Relaxed structures from a DFT study of N on O's site in amorphous InGaZnO4 of low density (5.24 g/cm³)

They can include metastable forms and reference structures, such as a clean host or a free molecule. Learned potentials proposed many of the starting structures, and made any amorphous part.

A periodic cell (Ga24In24NO95Zn24, charge -1), relaxed in r2SCAN:
168
Lattice="13.4327 0 0 0 13.4327 0 0 0 13.4327" pbc="T T T"
O 2.968 0.308 0.125
O 3.878 6.225 0.152
O 1.715 2.841 0.346
Zn 7.492 3.858 0.509
Zn 7.257 12.258 0.489
Ga 3.425 2.063 0.577
In 5.776 6.994 0.731
In 1.498 9.939 0.871
O 13.177 5.129 0.977
In 9.672 6.422 1.077
O 10.048 8.429 1.111
O 12.835 9.56 1.093
Ga 8.507 9.424 1.297
In 4.201 12.655 1.441
O 3.278 10.691 1.526
Ga 1.004 3.96 1.635
In 13.058 7.25 1.652
O 7.3 8.032 1.733
O 8.396 5.088 1.769
Zn 2.992 6.588 1.823
O 4.307 1.391 2.036
O 7.078 2.789 2.128
O 1.568 7.875 2.202
O 6.52 13.1 2.157
O 2.275 4.887 2.549
Zn 11.707 4.215 2.599
O 11.267 6.11 2.582
Ga 6.039 1.448 2.653
O 13.219 3.034 2.691
O 4.733 7.387 2.715
Ga 12.538 10.093 2.841
O 8.411 10.422 2.849
O 5.639 10.316 2.895
Ga 6.192 8.581 3.094
O 0.874 10.63 3.104
O 10.221 3.276 3.283
Ga 3.85 10.521 3.275
In 8.191 3.964 3.476
O 12.455 8.302 3.502
O 3.509 12.38 3.515
O 11.278 11.073 3.66
In 7.005 11.739 3.665
Zn 1.435 8.823 3.882
O 0.102 0.156 4.073
Ga 11.016 7.241 4.066
O 9.349 7.947 4.106
Zn 1.513 12.231 4.092
Ga 0.097 1.995 4.192
Zn 2.195 4.486 4.4
O 5.905 1.208 4.48
O 3.379 9.278 4.524
In 9.614 10.055 4.495
O 7.058 5.233 4.628
Zn 11.931 12.647 4.615
Ga 10.336 2.213 4.756
O 1.702 2.643 4.763
O 10.35 0.363 4.935
O 6.374 8.188 4.867
Zn 7.9 6.935 5.037
In 4.429 7.427 5.001
Zn 4.407 13.314 4.981
O 8.522 2.625 5.146
O 12.099 2.541 5.349
O 4.036 5.38 5.295
O 8.431 11.666 5.315
O 5.69 11.882 5.338
O 0.994 8.777 5.702
Ga 7.029 1.815 5.799
O 1.198 5.519 5.782
O 11.432 6.746 5.785
O 2.095 11.687 5.88
Zn 5.889 4.853 6.057
In 13.404 7.121 6.16
O 10.323 9.542 6.368
O 12.319 11.85 6.416
Ga 9.52 0.102 6.545
O 3.658 0.697 6.53
Zn 1.97 1.88 6.489
Ga 7.038 11.999 6.531
In 2.672 9.77 6.614
O 7.673 0.376 6.79
O 5.961 2.94 6.842
O 8.515 6.685 6.814
In 2.859 5.314 7.033
Zn 10.12 7.695 7.034
O 3.605 7.82 6.969
O 0.51 0.958 7.315
Ga 11.057 10.9 7.31
In 0.694 12.239 7.282
O 10.135 1.744 7.377
In 12.307 2.235 7.418
O 3.034 3.292 7.404
Ga 4.429 2.126 7.501
O 5.747 5.665 7.89
O 9.993 12.327 7.871
O 13.022 7.51 8.229
O 1.137 10.143 8.172
O 3.917 10.924 8.188
O 7.05 11.304 8.154
Zn 3.589 12.902 8.162
O 12.862 3.926 8.545
In 7.475 7.004 8.528
O 2.238 6.005 8.833
O 11.556 9.979 8.843
Ga 9.17 2.143 8.906
Zn 6.309 4.095 8.861
O 4.353 1.098 9.008
In 4.177 7.38 9.002
O 9.475 7.971 8.978
O 6.014 8.35 9.023
Ga 13.225 9.184 8.955
Zn 5.65 10.251 9.022
O 1.783 12.647 9.033
In 0.07 5.784 9.249
Zn 8.352 12.124 9.211
O 7.526 2.733 9.414
O 12.125 1.551 9.459
Zn 10.922 13.358 9.63
Zn 0.364 0.45 9.719
In 2.476 10.68 9.823
O 9.043 0.469 9.855
Ga 10.11 9.419 9.921
O 10.051 3.284 10.043
O 12.48 12.391 10.038
Ga 11.87 3.396 10.112
O 8.134 5.782 10.154
O 5.098 3.951 10.322
O 3.345 8.872 10.311
O 11.702 5.473 10.357
O 9.287 10.97 10.43
Zn 2.527 5.123 10.596
O 0.271 9.496 10.719
In 4.299 2.129 10.807
In 9.959 6.565 10.762
O 6.009 11.022 10.772
O 2.395 3.24 10.907
Zn 8.352 4.051 10.9
O 3.986 6.424 10.948
O 0.837 6.037 11.218
O 3.26 12.088 11.235
O 5.709 0.629 11.374
O 10.588 8.456 11.383
O 1.01 0.828 11.537
In 7.73 1.126 11.47
In 12.727 11.183 11.64
Ga 5.07 12.351 11.575
O 12.85 3.391 11.739
Zn 0.7 7.907 11.836
Ga 1.063 2.613 11.992
Ga 3.685 7.998 12.014
In 4.891 4.88 12.188
Ga 9.273 11.354 12.268
Ga 1.977 12.902 12.302
O 7.992 2.926 12.359
In 12.442 5.408 12.411
Zn 6.371 9.973 12.377
O 8.53 13.049 12.623
O 10.298 5.653 12.7
O 5.302 8.475 12.743
O 11.025 10.968 12.726
O 4.505 2.896 12.836
O 2.162 8.55 12.878
O 0.917 11.531 12.882
O 12.631 7.436 13.046
O 6.616 5.423 13.128
Zn 11.308 9.002 13.155
N 7.99 10.464 13.312
O 5.402 11.955 13.34

A periodic cell (Ga24In24NO95Zn24, charge -1), relaxed in HSE06:
168
Lattice="13.4327 0 0 0 13.4327 0 0 0 13.4327" pbc="T T T"
O 3.867 6.211 0.15
O 2.946 0.301 0.159
O 1.732 2.845 0.351
Zn 7.492 3.848 0.508
Zn 7.252 12.239 0.499
Ga 3.434 2.052 0.577
In 5.748 6.994 0.724
In 1.505 9.929 0.872
O 13.179 5.12 0.963
In 9.697 6.388 1.064
O 10.009 8.392 1.091
O 12.845 9.563 1.071
Ga 8.479 9.395 1.291
O 3.267 10.697 1.541
In 4.188 12.654 1.452
Ga 0.996 3.95 1.631
In 13.067 7.233 1.647
O 7.26 8.023 1.731
O 8.432 5.062 1.76
Zn 2.99 6.574 1.834
O 4.333 1.378 2.022
O 7.085 2.776 2.131
O 1.556 7.866 2.198
O 6.541 13.081 2.181
Zn 11.693 4.191 2.581
O 2.247 4.885 2.555
O 11.277 6.096 2.58
Ga 6.058 1.428 2.655
O 13.212 3.02 2.676
O 4.711 7.371 2.717
Ga 12.535 10.089 2.811
O 8.415 10.4 2.833
O 5.629 10.295 2.914
Ga 6.158 8.554 3.093
O 0.864 10.623 3.094
O 10.213 3.244 3.257
Ga 3.847 10.521 3.284
In 8.195 3.949 3.463
O 12.448 8.299 3.466
O 3.511 12.378 3.518
O 11.279 11.057 3.644
In 7.01 11.7 3.66
Zn 1.42 8.831 3.876
O 0.086 0.15 4.043
Ga 11.029 7.234 4.058
O 9.367 7.94 4.12
Zn 1.505 12.23 4.074
Ga 0.083 1.983 4.18
Zn 2.156 4.491 4.401
O 5.91 1.228 4.48
O 3.366 9.28 4.527
In 9.62 10.043 4.475
O 7.092 5.208 4.634
Zn 11.921 12.634 4.605
Ga 10.338 2.204 4.737
O 1.684 2.643 4.739
O 6.356 8.161 4.859
O 10.353 0.362 4.957
Zn 7.899 6.928 5.041
In 4.413 7.455 5.04
Zn 4.436 13.319 4.975
O 8.538 2.623 5.144
O 12.091 2.543 5.34
O 4.038 5.42 5.331
O 8.422 11.617 5.287
O 5.714 11.894 5.333
O 0.994 8.754 5.703
Ga 7.044 1.818 5.793
O 1.197 5.524 5.8
O 11.451 6.76 5.778
O 2.066 11.674 5.872
Zn 5.896 4.855 6.054
In 13.407 7.119 6.184
O 10.324 9.558 6.355
O 12.32 11.85 6.419
O 3.669 0.697 6.525
Zn 1.99 1.874 6.454
Ga 7.071 11.997 6.513
Ga 9.551 0.147 6.581
In 2.64 9.778 6.617
O 7.7 0.373 6.765
O 5.967 2.932 6.832
O 8.502 6.714 6.826
In 2.85 5.292 7.038
Zn 10.109 7.715 7.02
O 3.609 7.878 6.993
O 0.495 0.965 7.227
Ga 11.054 10.905 7.303
In 0.69 12.266 7.261
O 10.157 1.766 7.407
In 12.327 2.251 7.408
O 3.043 3.284 7.379
Ga 4.438 2.126 7.487
O 5.767 5.68 7.888
O 10.005 12.339 7.875
O 7.058 11.332 8.148
O 13.044 7.522 8.241
O 1.139 10.155 8.196
O 3.912 10.952 8.188
Zn 3.58 12.929 8.171
O 12.861 3.94 8.539
In 7.48 7.015 8.542
O 2.233 6.002 8.817
O 11.551 9.986 8.835
Ga 9.184 2.16 8.926
Zn 6.316 4.124 8.871
O 4.346 1.128 9.008
In 4.173 7.407 9.005
O 9.476 7.979 8.981
O 6.013 8.354 9.021
Ga 13.222 9.201 8.971
Zn 5.665 10.267 9.004
O 1.756 12.665 9.014
Zn 8.379 12.124 9.206
In 0.062 5.794 9.251
O 12.157 1.554 9.441
O 7.553 2.777 9.395
Zn 10.927 13.389 9.667
Zn 0.352 0.425 9.776
In 2.501 10.707 9.804
O 9.039 0.486 9.871
Ga 10.114 9.421 9.922
O 10.081 3.268 10.073
Ga 11.894 3.394 10.109
O 12.454 12.406 10.132
O 8.154 5.793 10.16
O 5.12 3.965 10.344
O 3.323 8.886 10.305
O 11.707 5.477 10.353
O 9.276 10.957 10.442
Zn 2.518 5.14 10.588
O 0.216 9.492 10.743
In 4.326 2.147 10.802
In 9.972 6.568 10.755
O 5.966 11.018 10.777
O 2.418 3.254 10.919
Zn 8.374 4.045 10.896
O 3.98 6.435 10.941
O 0.825 6.047 11.204
O 3.249 12.114 11.23
O 5.728 0.629 11.345
O 10.582 8.447 11.377
In 7.744 1.11 11.505
O 1.026 0.84 11.564
Ga 5.064 12.364 11.58
O 12.877 3.399 11.727
In 12.72 11.172 11.693
Zn 0.684 7.913 11.846
Ga 1.088 2.624 11.997
Ga 3.674 8.008 12
In 4.874 4.882 12.198
Ga 9.265 11.336 12.28
Ga 1.973 12.903 12.324
O 7.999 2.913 12.355
In 12.446 5.404 12.403
Zn 6.369 9.954 12.35
O 8.537 13.035 12.64
O 10.313 5.647 12.686
O 5.288 8.465 12.736
O 11.009 10.945 12.741
O 4.498 2.887 12.829
O 2.159 8.554 12.874
O 0.921 11.53 12.896
O 12.623 7.418 13.06
O 6.582 5.409 13.157
Zn 11.286 8.976 13.161
N 7.973 10.447 13.309
O 5.388 12.003 13.348
